Relaxed structures: amorphous SiO2/HfO2 with an oxide layer of 50% B and 50% Te

Each slab has the added oxide between SiO2 below and HfO2 above. Learned potentials melted, quenched and relaxed it. DFT then relaxed only its middle, for up to 12 steps.

A slab (B4Hf24O110Si24Te4), relaxed in r2SCAN:
166
Lattice="10.5 0 0 0 10.5 0 0 0 29" pbc="T T F"
O 5.545 3.432 5.23
O 0.218 3.483 5.225
O 7.656 1.917 5.299
O 2.867 2.865 5.263
O 0.972 0.906 5.361
O 0.403 8.743 5.418
O 8.999 10.304 5.418
O 10.279 6.094 5.536
O 8.203 4.44 5.634
Si 1.363 2.436 5.752
Si 7.058 3.302 5.846
O 2.228 7.192 5.948
Si 0.024 10.211 5.94
Si 9.795 4.607 5.985
Si 4.264 2.882 6.109
Si 7.805 0.562 6.163
Si 0.621 7.326 6.159
O 6.435 10.212 6.159
O 4.045 9.175 6.408
O 4.459 1.349 6.638
Si 5.028 10.358 6.941
Si 3.308 7.849 6.957
O 4.31 6.599 7.247
O 1.403 2.57 7.373
O 6.815 3.069 7.417
O 4.238 3.925 7.367
O 10.083 4.404 7.597
O 0.079 10.281 7.577
O 8.265 0.832 7.708
O 0.199 7.421 7.743
O 2.075 5.135 7.778
Si 3.682 5.298 8
Si 1.043 3.939 8.173
O 2.537 8.238 8.346
O 8.52 9.106 8.357
O 5.268 10.115 8.521
Si 9.358 0.05 8.629
Si 7.006 3.285 8.986
Si 1.026 7.905 9.038
O 8.489 2.897 9.528
O 6.864 4.778 9.539
O 4.055 5.535 9.575
O 5.906 2.296 9.659
O 1.072 3.398 9.719
Si 8.606 8.328 9.742
O 4.912 8.059 9.933
O 10.269 8.648 9.941
Si 5.748 9.424 9.923
O 8.319 6.785 9.95
O 9.614 0.67 10.069
O 1.503 6.97 10.272
O 7.298 9.101 10.445
Si 4.596 6.643 10.657
Si 8.878 1.953 10.754
Si 7.394 5.716 10.774
O 5.321 0.062 11.017
Si 5.937 1.545 11.078
Si 1.069 2.772 11.222
O 5.98 6.236 11.381
O 7.539 1.489 11.541
O 2.33 9.273 11.476
O 1.782 1.355 11.585
Si 2.065 7.662 11.638
O 10.007 2.603 11.707
O 3.5 6.939 11.816
O 8.341 5.213 11.969
O 1.782 3.944 12.08
O 5.19 2.397 12.218
Si 2.146 0.035 12.506
O 0.98 7.51 12.841
O 6.699 3.826 13.239
B 6.011 2.658 13.296
B 2.297 4.154 13.28
O 3.414 0.285 13.454
O 0.898 10.069 13.504
O 3 5.24 13.748
O 9.193 8.712 13.849
Si 0.337 8.571 13.904
Te 8.261 4.656 13.957
Te 8.145 10.303 14.206
O 6.121 1.761 14.301
O 2.169 3.403 14.484
O 6.514 9.416 14.48
O 7.382 6.178 14.613
Hf 4.718 10.308 14.911
B 2.803 4.621 14.985
O 0.636 7.983 15.371
O 5.423 4.448 15.583
O 7.939 3.749 15.807
O 8.598 0.285 15.929
O 3.609 9.051 15.95
Te 5.877 6.183 16.074
Te 0.688 2.462 16.23
O 2.97 5.002 16.194
Hf 6.125 2.633 16.279
O 5.046 0.951 16.376
O 10.461 4.148 16.404
Hf 0.543 7.657 17.284
B 3.422 9.083 17.325
O 7.214 5.876 17.431
O 2.08 2.762 17.483
O 7.468 2.217 17.735
Hf 8.703 4.373 17.748
O 10.178 1.933 17.784
O 4.782 5.958 17.848
O 4.961 3.091 17.878
O 2.132 8.882 17.859
O 10.172 9.392 17.934
O 9.788 6.112 17.973
Hf 3.399 4.444 18.104
O 1.919 6.258 18.105
O 7.36 9.276 18.119
Hf 8.605 0.308 18.163
O 4.423 9.324 18.157
O 7.412 4.256 19.377
Hf 6.077 5.839 19.425
Hf 5.9 9.608 19.412
O 2.142 0.778 19.522
Hf 1.028 2.358 19.45
Hf 6.194 2.406 19.479
Hf 0.706 5.717 19.527
Hf 1.002 9.682 19.516
O 7.393 0.75 19.711
O 10.033 4.037 19.69
O 2.12 4.134 19.654
O 10.089 0.648 19.92
O 0.264 7.706 19.894
O 4.923 0.871 19.98
O 4.826 4.369 19.969
O 5.423 7.677 20
O 0.885 2.469 21.599
O 6.134 2.468 21.598
O 0.886 5.97 21.601
O 6.136 5.97 21.6
O 0.886 9.469 21.599
O 6.136 9.469 21.6
O 3.607 2.467 21.794
O 8.857 2.466 21.793
O 3.607 5.965 21.795
O 8.858 5.966 21.795
O 3.608 9.464 21.795
O 8.857 9.466 21.795
Hf 4.72 0.716 22.082
Hf 9.971 0.716 22.082
Hf 4.721 4.215 22.083
Hf 9.973 4.215 22.083
Hf 4.722 7.716 22.084
Hf 9.972 7.717 22.083
Hf 2.135 2.465 23.183
Hf 7.384 2.465 23.183
Hf 2.135 5.964 23.185
Hf 7.386 5.964 23.184
Hf 2.136 9.463 23.184
Hf 7.385 9.464 23.183
O 0.84 0.718 23.556
O 3.281 0.714 23.605
O 6.089 0.72 23.556
O 8.531 0.714 23.606
O 0.839 4.218 23.557
O 3.281 4.215 23.608
O 6.09 4.218 23.555
O 8.531 4.214 23.607
O 0.839 7.72 23.559
O 3.28 7.712 23.608
O 6.089 7.719 23.558
O 8.53 7.714 23.607

A slab (B4Hf24O110Si24Te4), relaxed in r2SCAN:
166
Lattice="10.5 0 0 0 10.5 0 0 0 29" pbc="T T F"
O 1.528 5.65 5.093
O 10.086 7.745 5.193
O 4.692 8.739 5.234
O 2.846 0.21 5.342
O 2.357 2.89 5.295
O 7.409 8.107 5.281
O 0.362 1.265 5.369
O 3.949 4.829 5.718
O 2.122 8.178 5.713
Si 2.369 4.428 5.848
Si 0.961 7.053 5.775
O 8.904 10.155 5.762
Si 1.901 1.433 5.857
Si 8.849 8.543 5.914
Si 3.306 9.261 5.941
O 8.444 2.309 5.994
O 6.804 4.389 6.007
Si 5.981 8.136 6.045
Si 9.491 1.085 6.214
Si 5.364 5.053 6.488
O 5.612 6.641 6.528
Si 8.04 3.655 6.817
O 9.398 4.539 7.069
O 1.598 4.3 7.304
O 0.579 6.617 7.292
O 6.166 9.104 7.352
O 1.927 1.31 7.489
O 8.875 8.168 7.488
O 3.611 9.394 7.54
O 9.86 1.13 7.801
Si 0.256 5.11 7.807
O 5.057 4.369 7.919
O 7.438 3.297 8.295
Si 4.966 9.235 8.431
Si 0.757 1.27 8.606
Si 6.094 3.79 9.018
Si 8.76 8.268 9.066
O 5.274 0.048 9.271
O 0.037 4.992 9.406
O 4.686 7.963 9.415
O 7.487 7.344 9.486
O 10.197 7.737 9.572
O 0.464 0.137 9.749
O 1.324 2.414 9.668
O 8.552 9.704 9.766
O 5.51 2.592 9.87
O 6.493 4.986 9.972
Si 5.08 1.152 10.414
O 2.214 8.267 10.382
Si 3.71 7.754 10.706
Si 9.709 10.318 10.746
O 3.529 1.288 10.789
Si 0.687 7.974 10.831
Si 2.246 2.287 11.032
Si 10.275 5.329 10.975
O 3.849 6.207 11.149
Te 7.002 6.413 11.068
O 8.743 5.805 11.256
O 2.826 3.776 11.392
O 0.75 6.512 11.512
O 6.116 0.711 11.609
O 8.898 0.973 11.56
O 10.439 9.164 11.683
O 4.255 8.798 11.839
O 0.01 4.062 11.944
Si 3.675 4.919 12.168
O 7.103 8.413 12.162
O 1.5 1.597 12.277
Si 7.496 1.188 12.392
O 5.184 4.337 12.467
O 7.218 2.748 12.752
Te 5.632 8.903 13.156
B 10.366 4.231 13.317
Si 5.94 3.399 13.56
O 3.061 5.367 13.582
O 7.585 0.344 13.746
O 9.904 5.476 13.727
O 5.242 7.071 13.686
Hf 1.17 1.547 14.222
O 4.916 2.342 14.231
O 0.142 3.236 14.178
O 2.559 7.787 14.606
O 2.756 0.196 14.74
O 6.583 4.316 14.744
B 9.125 5.681 14.824
O 0.048 0.109 14.865
O 8.381 6.85 14.943
Te 3.939 6.597 15.037
Hf 1.343 9.152 15.454
B 8.973 7.945 15.6
O 5.66 0.022 15.701
Hf 4.08 1.313 15.75
Hf 7.631 0.368 15.758
O 8.995 4.695 15.778
O 10.326 7.95 15.838
O 2.103 2.233 15.992
O 7.804 2.335 16.049
Si 7.587 3.928 15.993
O 8.176 8.979 15.97
O 4.763 8.015 16.156
O 4.199 3.126 17.029
Te 2.331 3.77 17.207
O 1.942 9.294 17.299
O 6.914 4.5 17.357
Hf 5.338 9.302 17.523
O 4.062 0.452 17.681
O 7.005 0.187 17.796
O 3.673 5.33 18.083
O 0.354 4.51 18.305
B 2.375 8.544 18.316
Hf 5.381 4.192 18.459
O 6.328 8.021 18.736
O 3.72 8.414 18.698
O 2.163 2.682 18.832
O 1.625 7.557 18.938
O 8.921 2.229 19.25
O 9.169 7.431 19.155
O 5.578 2.494 19.407
Hf 0.136 6.21 19.448
Hf 7.225 1.143 19.498
Hf 3.681 1.105 19.552
Hf 3.564 6.545 19.643
Hf 10.448 3.191 19.77
Hf 7.679 8.209 20.031
O 5.442 0.012 20.107
O 2.205 0.06 20.129
O 5.299 5.432 20.069
O 8.472 10.084 20.101
O 9.303 4.833 20.197
O 1.967 5.371 20.189
O 0.219 1.334 21.735
O 3.72 1.333 21.736
O 7.222 1.335 21.736
O 0.222 6.582 21.734
O 3.721 6.583 21.731
O 7.22 6.585 21.734
O 0.224 4.056 21.93
O 3.723 4.056 21.931
O 7.222 4.058 21.929
O 0.227 9.307 21.932
O 3.723 9.306 21.932
O 7.223 9.308 21.93
Hf 1.973 5.171 22.218
Hf 5.473 5.171 22.217
Hf 8.973 5.171 22.216
Hf 1.975 10.421 22.221
Hf 5.473 10.422 22.221
Hf 8.975 10.421 22.219
Hf 0.223 2.584 23.319
Hf 3.723 2.586 23.321
Hf 7.223 2.586 23.319
Hf 0.224 7.834 23.318
Hf 3.723 7.833 23.318
Hf 7.222 7.835 23.318
O 1.971 1.293 23.691
O 5.473 1.293 23.691
O 8.973 1.289 23.691
O 1.973 3.734 23.748
O 5.473 3.733 23.745
O 8.973 3.73 23.742
O 1.975 6.542 23.688
O 5.471 6.542 23.688
O 8.972 6.539 23.689
O 5.473 8.982 23.747
O 8.973 8.979 23.742
O 1.974 8.983 23.75

A slab (B4Hf24O110Si24Te4), relaxed in r2SCAN:
166
Lattice="10.5 0 0 0 10.5 0 0 0 29" pbc="T T F"
O 2.196 9.582 5.123
O 3.457 1.497 5.262
O 4.907 9.695 5.281
O 2.229 6.995 5.407
O 3.56 4.339 5.505
O 10.252 8.343 5.638
Si 3.481 10.419 5.693
Si 1.383 8.343 5.841
O 7.583 8.795 5.893
Si 3.714 2.834 6.192
Si 2.72 5.62 6.171
O 10.402 2.577 6.402
Si 6.082 9.27 6.358
O 9.355 0.16 6.478
O 1.267 4.969 6.492
Si 9.071 9.065 6.549
O 5.261 2.635 6.712
O 6.335 0.138 7.173
Si 0.986 3.529 7.166
O 5.471 8.047 7.221
Si 9.438 1.567 7.258
O 2.467 2.821 7.289
O 3.37 10.364 7.333
O 7.912 2.169 7.411
O 3.667 6.087 7.418
O 1.453 8.596 7.447
Si 6.341 1.71 7.528
O 9.073 8.654 8.137
Si 4.519 7.212 8.23
Si 2.511 9.425 8.351
O 0.241 3.894 8.54
O 10.253 1.353 8.652
O 9.43 6.233 8.878
O 3.45 8.221 8.941
O 5.907 1.834 9.077
Si 9.001 7.702 9.426
O 5.183 6.413 9.454
O 1.784 10.314 9.456
Si 10.397 5.084 9.584
Te 6.815 5.5 9.682
Si 0.643 0.879 9.898
O 7.462 7.428 9.902
O 1.27 5.584 10.299
O 5.595 4.088 10.412
Si 5.446 2.468 10.484
O 1.344 2.165 10.574
O 10.001 8.132 10.582
O 3.929 2.054 10.833
O 9.422 4.495 10.791
O 10.102 0.238 10.947
Si 2.564 2.385 11.63
O 6.379 1.911 11.665
Si 1.73 5.326 11.864
O 2.623 3.977 11.992
B 9.673 4.576 12.151
Te 10.044 9.34 12.202
O 1.448 9.027 12.277
O 0.338 5.036 12.648
O 2.419 6.594 12.556
O 7.859 0.024 12.815
Si 6.455 0.815 12.851
O 2.327 1.372 12.874
O 5.157 10.328 12.866
O 8.711 4.221 13.044
Si 2.114 7.983 13.384
Te 6.32 5.123 13.505
O 7.194 6.831 13.456
O 10.38 0.424 13.595
O 3.558 8.528 13.881
Si 1.302 1.077 14.137
Si 4.741 9.568 14.246
O 6.546 1.495 14.318
O 4.713 5.546 14.401
O 1.055 7.843 14.585
Si 8.835 3.998 14.723
Si 7.435 7.887 14.738
O 8.742 8.831 14.719
Hf 8.467 0.564 14.803
O 1.114 2.495 14.822
O 6.055 8.729 14.781
O 8.939 2.452 15.01
O 7.25 4.474 15.003
O 1.748 10.439 15.229
O 4.681 3.111 15.369
O 4.383 0.071 15.467
O 9.982 4.764 15.506
Si 4.164 4.569 15.702
O 2.593 4.724 15.962
O 7.634 6.918 15.985
Hf 0.087 8.903 16.053
O 9.764 0.162 16.373
Hf 5.76 1.753 16.396
Hf 0.93 3.595 16.435
O 7.35 0.512 16.499
O 5.001 5.232 16.947
Hf 2.848 0.099 16.967
Te 4.62 7.185 17.037
B 8.378 6.73 17.14
O 2.019 2.018 17.404
O 9.401 7.68 17.435
O 1.258 9.056 17.626
O 4.374 1.305 17.724
O 6.93 2.816 17.71
O 3.918 8.969 17.701
O 9.947 2.931 17.781
O 8.056 5.607 17.812
O 6.144 7.633 17.978
Hf 8.532 1.206 18.126
O 3.079 6.618 18.334
O 1.196 4.99 18.353
B 2.513 5.343 18.51
O 7.056 0.12 19.039
O 3.315 4.286 18.95
O 9.802 0.021 19.102
Hf 2.998 2.032 19.218
Hf 7.248 4.236 19.184
O 2.67 0.09 19.254
Hf 10.12 8.676 19.343
Hf 2.998 8.657 19.528
Hf 10.285 3.811 19.562
B 4.561 4.171 19.602
O 5.49 5.11 19.607
Hf 6.624 8.861 19.586
O 8.496 2.62 19.894
O 8.867 5.18 19.911
O 4.783 2.846 19.989
O 8.358 7.991 20.009
O 1.308 2.591 20.113
O 1.285 7.812 20.085
O 4.81 8.121 20.137
O 3.138 3.852 21.727
O 6.641 3.853 21.726
O 10.139 3.853 21.726
O 3.135 9.1 21.707
O 6.638 9.101 21.71
O 10.139 9.101 21.708
O 3.143 1.327 21.916
O 6.642 1.329 21.918
O 10.141 1.33 21.917
O 3.14 6.575 21.91
O 6.64 6.574 21.909
O 10.139 6.575 21.909
Hf 1.392 2.444 22.212
Hf 4.891 2.444 22.213
Hf 8.391 2.445 22.212
Hf 1.39 7.692 22.192
Hf 4.891 7.692 22.192
Hf 8.39 7.691 22.192
Hf 3.14 5.112 23.306
Hf 6.639 5.111 23.307
Hf 10.14 5.111 23.305
Hf 3.141 10.353 23.295
Hf 6.642 10.355 23.297
Hf 10.141 10.355 23.295
O 1.391 1.005 23.732
O 4.893 1.004 23.735
O 8.391 1.004 23.734
O 1.388 3.819 23.681
O 4.89 3.82 23.681
O 8.389 3.819 23.681
O 1.389 6.261 23.726
O 4.89 6.262 23.728
O 8.389 6.261 23.727
O 1.391 9.066 23.661
O 4.889 9.066 23.659
O 8.393 9.064 23.66

A slab (B4Hf24O110Si24Te4), relaxed in r2SCAN:
166
Lattice="10.5 0 0 0 10.5 0 0 0 29" pbc="T T F"
O 2.8 1.732 5.107
O 3.78 4.45 5.201
O 2.109 9.531 5.34
O 5.702 6.305 5.455
O 2.849 6.98 5.532
Si 3.501 2.99 5.89
Si 4.111 5.93 5.851
O 8.087 7.658 5.926
Si 2.239 0.499 6.038
O 0.204 7.961 6.238
Si 1.842 8.138 6.181
O 8.111 5.045 6.328
Si 7.133 6.383 6.328
O 4.866 2.257 6.38
O 9.102 10.183 6.443
O 0.777 1.049 6.465
Si 9.228 8.556 6.695
O 8.94 2.442 6.753
Si 9.775 1.052 7.052
O 2.535 3.349 7.154
O 3.264 0.193 7.319
Si 8.142 3.76 7.353
O 4.159 5.885 7.475
O 6.579 3.515 7.631
O 2.259 8.384 7.75
Si 5.511 2.351 7.854
O 6.653 6.576 7.87
O 4.837 8.443 7.884
Si 3.508 9.333 8.213
Si 5.133 6.892 8.318
O 8.918 8.432 8.286
O 6.283 1.079 8.5
O 9.939 0.973 8.672
Si 2.794 3.078 8.723
O 4.367 2.756 8.923
O 8.663 4.085 8.864
O 1.92 1.817 9.335
O 2.661 4.497 9.499
O 0.348 3.651 9.55
Si 0.321 2.01 9.703
Si 8.614 8.755 9.831
O 3.583 9.688 9.761
O 4.897 6.512 9.886
Si 6.807 0.877 9.989
O 0.704 6.322 10.012
O 7.864 10.174 10.084
Si 1.264 4.811 10.231
Si 8 3.766 10.325
O 7.516 2.216 10.447
O 6.654 4.642 10.374
O 7.556 7.737 10.523
O 9.969 8.573 10.699
O 5.455 0.684 10.9
Si 5.512 5.524 11.028
Si 4.39 9.971 11.121
O 10.291 1.798 11.205
Si 0.44 7.385 11.226
O 9.01 3.935 11.552
O 5.339 8.774 11.626
O 1.819 8.091 11.701
O 1.551 4.683 11.822
O 4.441 4.637 11.882
Si 6.675 7.925 11.87
O 6.194 6.426 12.203
O 3.264 10.216 12.24
O 10.347 6.526 12.5
Si 9.705 2.684 12.583
O 5.944 3.111 12.868
B 4.755 3.771 12.873
Si 2.238 9.127 12.891
Si 0.708 5.229 13.109
O 7.445 8.465 13.188
O 8.266 2.229 13.29
Te 6.601 1.351 13.42
O 9.097 10.097 13.382
B 10.366 0.155 13.459
O 0.071 1.48 13.534
O 0.913 9.797 13.495
O 10.387 3.905 13.559
B 8.55 8.963 13.909
O 3.907 3.606 13.985
O 2.934 8.37 14.11
O 4.506 1.275 14.284
O 1.573 5.799 14.351
B 3.916 2.377 14.721
Te 7.553 5.93 14.732
O 5.676 5.713 14.759
O 8.864 8.383 15.074
O 8 4.158 15.161
O 6.938 1.083 15.273
Hf 2.271 7.19 15.603
O 3.388 2.589 15.991
Hf 4.49 4.712 16.031
Te 5.04 9.498 16.028
Te 0.839 2.445 16.092
O 5.711 3.142 16.304
O 9.55 1.875 16.392
Hf 7.732 2.662 16.36
O 7.769 6.524 16.534
O 4.065 8.003 16.469
O 0.806 8.052 16.461
O 2.953 5.677 16.878
Hf 9.422 7.934 17.021
O 0.731 3.941 17.201
O 6.48 9.362 17.223
O 4.057 0.023 17.412
O 1.31 1.229 17.465
O 5.452 5.631 17.467
Hf 4.758 2.017 17.64
O 7.744 3.925 17.971
O 9.913 6.293 18.045
O 9.444 9.684 18.027
O 6.755 1.654 18.298
O 3.981 3.515 18.471
Hf 7.195 5.867 18.558
Hf 0.08 0.621 18.927
Hf 3.765 5.597 18.906
O 7.729 7.776 18.911
Hf 0.114 4.694 18.961
O 3.55 7.603 19.03
Hf 7.306 9.677 19.079
O 9.898 2.603 19.166
Hf 3.585 9.444 19.338
Hf 7.966 2.783 19.653
O 1.877 5.274 19.71
O 1.847 10.432 19.727
O 5.593 5.526 19.845
O 5.413 10.211 19.774
O 8.653 0.578 19.871
O 8.71 4.915 19.875
O 7.153 3.949 21.446
O 0.153 3.951 21.447
O 3.653 3.95 21.444
O 0.152 9.2 21.444
O 3.654 9.198 21.444
O 7.153 9.199 21.445
O 0.153 1.227 21.641
O 3.653 1.226 21.64
O 7.154 1.227 21.642
O 0.154 6.478 21.638
O 3.653 6.477 21.642
O 7.155 6.476 21.641
Hf 1.902 0.114 21.926
Hf 5.403 0.113 21.929
Hf 8.902 0.115 21.929
Hf 1.903 5.364 21.929
Hf 5.403 5.364 21.929
Hf 8.904 5.364 21.929
Hf 0.154 2.7 23.03
Hf 3.654 2.7 23.027
Hf 7.153 2.701 23.03
Hf 0.154 7.949 23.027
Hf 7.155 7.949 23.029
Hf 3.654 7.95 23.029
O 1.906 3.994 23.401
O 5.399 3.995 23.402
O 8.9 3.996 23.404
O 1.901 9.245 23.4
O 5.403 9.244 23.402
O 8.902 9.244 23.402
O 1.902 1.553 23.452
O 5.403 1.554 23.453
O 8.904 1.555 23.454
O 1.902 6.804 23.454
O 5.404 6.804 23.454
O 8.906 6.803 23.454

A slab (B4Hf24O110Si24Te4), relaxed in r2SCAN:
166
Lattice="10.5 0 0 0 10.5 0 0 0 30" pbc="T T F"
O 2.996 5.014 5.463
O 5.246 6.572 5.804
O 5.366 3.873 5.864
Si 4.455 5.193 6.166
O 0.257 4.085 6.428
O 7.318 8.254 6.399
Si 1.819 4.564 6.531
O 7.016 1.911 6.603
O 10.146 8.079 6.753
Si 5.887 7.631 6.889
O 3.101 0.407 6.984
Si 5.922 2.995 7.124
O 2.465 3.141 7.052
O 4.772 8.794 7.142
O 1.563 6.036 7.194
Si 8.675 8.676 7.237
O 8.685 10.321 7.285
Si 8.118 1.306 7.637
Si 0.922 7.451 7.633
O 2.119 8.527 7.571
Si 3.167 1.871 7.732
O 9.255 2.443 7.748
Si 3.418 9.474 7.717
O 4.248 5.209 7.824
O 4.739 2.2 7.881
Si 10.026 3.853 7.881
O 6.521 4.073 8.215
O 9.201 5.213 8.282
O 6.17 6.789 8.262
Si 5.619 5.339 8.735
O 8.483 7.932 8.662
O 0.644 3.569 9.035
O 7.323 1.287 9.052
O 0.328 7.123 9.127
O 2.486 1.594 9.188
Si 9.276 6.598 9.181
O 3.622 9.763 9.32
Si 1.336 2.465 9.959
O 5.369 5.279 10.358
O 0.244 1.382 10.459
Si 7.188 1.228 10.648
O 8.822 6.057 10.603
Si 3.014 9.438 10.758
O 1.418 9.612 10.978
O 5.663 1.502 11.101
O 3.282 7.827 11.099
O 7.576 10.263 11.166
O 1.95 3.23 11.26
O 8.112 2.315 11.41
Si 0.616 0.36 11.669
O 3.803 10.316 11.799
Si 5.87 5.497 11.929
O 6.737 6.872 11.915
Si 8.337 6.863 11.929
B 2.53 7.147 11.914
O 8.996 8.3 11.851
Si 4.732 1.016 12.322
O 6.82 4.28 12.396
Si 8.46 9.718 12.414
O 9.834 0.055 12.535
O 1.623 1.08 12.689
Si 2.332 2.517 12.686
O 1.783 6.53 12.663
O 3.917 2.342 12.757
Si 7.803 3.066 12.826
Te 10.466 4.916 13.081
O 4.792 5.732 13.127
O 8.953 6.08 13.177
O 9.234 3.481 13.467
O 5.328 0.331 13.634
O 7.737 9.691 13.82
O 7.122 2.139 13.947
O 1.724 3.395 13.892
B 4.951 6.364 14.378
O 5.174 7.725 14.422
O 0.364 5.277 14.806
Te 6.608 0.577 14.999
B 4.357 8.528 15.201
O 3.061 8.13 15.327
O 2.446 1.575 15.51
Si 1.909 3.092 15.549
O 4.941 5.673 15.557
O 8.893 6.648 15.772
O 4.812 9.657 15.857
O 3.058 4.082 16.048
O 5.433 1.819 16.158
O 0.621 3.273 16.506
O 7.921 4.192 16.633
Hf 9.789 4.944 16.552
Te 8.846 8.273 16.626
Hf 3.626 0.752 16.838
Si 4.048 5.091 16.806
O 0.186 8.817 16.85
Hf 2.056 7.849 16.996
O 7.926 1.431 17.271
O 0.688 6.285 17.277
Hf 6.678 3.047 17.518
O 3.231 6.226 17.621
O 2.413 9.806 17.564
B 8.94 0.741 17.817
O 10.262 1.154 17.942
O 4.925 4.295 17.949
O 2.961 1.885 18.323
O 8.801 7.396 18.293
O 8.84 9.959 18.286
Te 6.091 9.311 18.374
O 4.692 8.099 18.471
O 5.063 0.418 18.594
O 9.995 4.383 18.586
Hf 0.85 2.542 18.913
Hf 0.456 9.78 18.911
O 1.718 7.955 19.133
O 2.08 4.106 19.179
Hf 0.988 5.868 19.248
O 7.256 3.197 19.364
O 1.522 0.703 19.897
O 6.842 8.96 20.042
Hf 3.568 0.859 20.113
Hf 3.86 4.455 20.102
Hf 8.649 4.285 20.204
Hf 3.611 7.654 20.189
O 7.573 5.936 20.295
Hf 8.425 7.678 20.28
O 10.06 9.144 20.521
O 4.48 2.586 20.616
O 10.231 2.787 20.561
O 2.474 6.003 20.569
O 4.897 6.099 20.59
O 10.075 6.1 20.62
O 4.203 9.543 20.673
O 3.558 0.802 22.301
O 8.809 0.802 22.29
O 3.559 4.28 22.299
O 8.81 4.279 22.291
O 3.571 7.79 22.296
O 8.822 7.79 22.286
O 0.839 0.792 22.497
O 6.087 0.792 22.496
O 0.839 4.285 22.497
O 6.088 4.285 22.495
O 0.85 7.789 22.487
O 6.098 7.79 22.484
Hf 4.971 2.539 22.787
Hf 10.223 2.538 22.78
Hf 4.983 6.038 22.778
Hf 10.235 6.037 22.773
Hf 4.982 9.54 22.78
Hf 10.235 9.539 22.772
Hf 2.313 0.79 23.887
Hf 7.566 0.791 23.879
Hf 2.314 4.285 23.887
Hf 7.566 4.285 23.88
Hf 2.321 7.787 23.88
Hf 7.572 7.788 23.872
O 8.867 6.037 24.242
O 8.868 9.542 24.241
O 1.165 2.538 24.31
O 3.609 2.541 24.268
O 6.418 2.54 24.308
O 8.859 2.54 24.259
O 1.176 6.041 24.304
O 3.617 6.038 24.25
O 6.427 6.043 24.3
O 1.175 9.535 24.303
O 3.616 9.541 24.252
O 6.428 9.537 24.302
